Relaxed structures from a DFT study of the etch step (*O)3SiF + CH3F(g) → (*O)2SiF2 + *OCH3 (CH3F breaking the Si-O back bond) on amorphous SiO2 with 4.1 OH per nm²

They can include metastable forms, forms that only their symmetry keeps from distorting, and reference structures, such as a clean host or a free molecule. Many lattices were held, and may come from another functional. Learned potentials proposed many of the starting structures, and made any amorphous part.

A slab (1 C, 2 F, 14 H, 59 O and 29 Si atoms), relaxed in r2SCAN+rVV10 with the first 34 atoms held:
105
Lattice="12.0481 0 0 -0.1842 12.0409 0 0 0 25" pbc="T T F"
H 6.495 8.504 6
H 1.397 2.37 6.221
H 5.891 4.253 6.189
H 11.44 11.547 6.236
O 0.269 11.59 6.618
O 0.771 2.226 6.933
O 8.161 3.645 7.092
H 10.634 4.226 7.212
Si 6.606 3.958 7.436
Si 6.571 8.685 7.449
Si 0.771 0.764 7.654
O 7.192 10.182 7.744
H 2.94 4.14 7.884
Si 9.444 3.98 8.027
O 5.941 2.668 8.148
O 7.549 7.546 8.092
O 5.076 8.57 8.086
O 2.237 0.405 8.21
O 6.488 5.182 8.481
O 9.145 0.083 8.704
O 11.695 0.874 8.784
O 9.067 5.368 8.81
O 3.884 10.753 8.875
O 9.703 2.679 8.951
Si 7.654 6.183 8.968
Si 7.948 10.878 9
Si 3.326 0.06 9.346
Si 10.2 1.178 9.301
Si 4.285 9.267 9.312
O 8.806 9.659 9.647
O 2.968 8.441 9.835
O 6.863 11.426 10.101
O 5.329 9.28 10.562
O 2.308 11.819 10.685
Si 2.937 4.27 9.35
O 2.955 5.868 9.489
Si 5.34 2.524 9.644
O 4.48 1.152 9.661
O 4.31 3.71 10.002
O 1.715 3.569 10.188
O 7.339 6.473 10.519
Si 2.858 7.021 10.59
O 6.572 2.684 10.681
O 10.258 1.033 10.906
Si 9.282 9.528 11.195
O 1.449 6.792 11.353
O 10.831 9.894 11.398
O 4.17 7.024 11.56
Si 1.285 3.245 11.733
Si 7.159 11.542 11.707
O 11.726 3.047 11.798
O 8.998 8.053 11.756
O 9.048 3.139 11.9
Si 7.69 7.117 11.949
Si 4.989 8.397 11.912
Si 10.373 2.189 12.044
Si 7.525 2.567 11.991
O 8.405 10.579 12.064
Si 2.067 0.267 12.16
O 7.723 0.979 12.176
O 2.052 1.897 12.257
O 0.377 11.775 12.34
O 6.432 7.996 12.502
H 4.912 3.772 12.728
O 1.688 4.527 12.668
Si 11.645 10.409 12.695
O 5.99 11.117 12.75
Si 1.214 6.087 12.802
O 4.014 9.23 12.889
O 8.017 6.006 13.05
O 0.599 9.216 13.102
O 6.856 3.261 13.285
O 2.828 11.606 13.278
O 11.739 6.169 13.353
O 10.395 1.487 13.496
C 5.446 3.268 13.539
H 5.064 2.248 13.657
O 2.059 7.05 13.821
O 10.644 10.866 13.899
Si 3.447 10.277 13.989
Si 1.304 8.414 14.338
Si 6.157 10.989 14.376
H 5.282 3.817 14.467
H 8.032 9.768 14.477
Si 10.729 0.311 14.56
Si 8.344 6.173 14.64
O 9.696 7.079 14.779
O 7.128 9.758 14.82
Si 11.243 6.623 14.866
O 2.38 9.473 14.92
O 4.674 10.725 14.942
O 6.916 0.331 14.992
H 8.169 3.966 14.997
O 0.097 0.578 15.296
O 8.715 4.72 15.253
H 6.936 7.792 15.291
O 0.126 7.894 15.322
O 7.12 6.852 15.434
O 9.507 0.271 15.623
H 0.232 1.387 15.795
O 11.44 5.409 15.915
H 10.648 4.858 16.005
Si 8.042 0.72 16.07
F 7.98 2.283 16.253
F 7.72 0.075 17.462
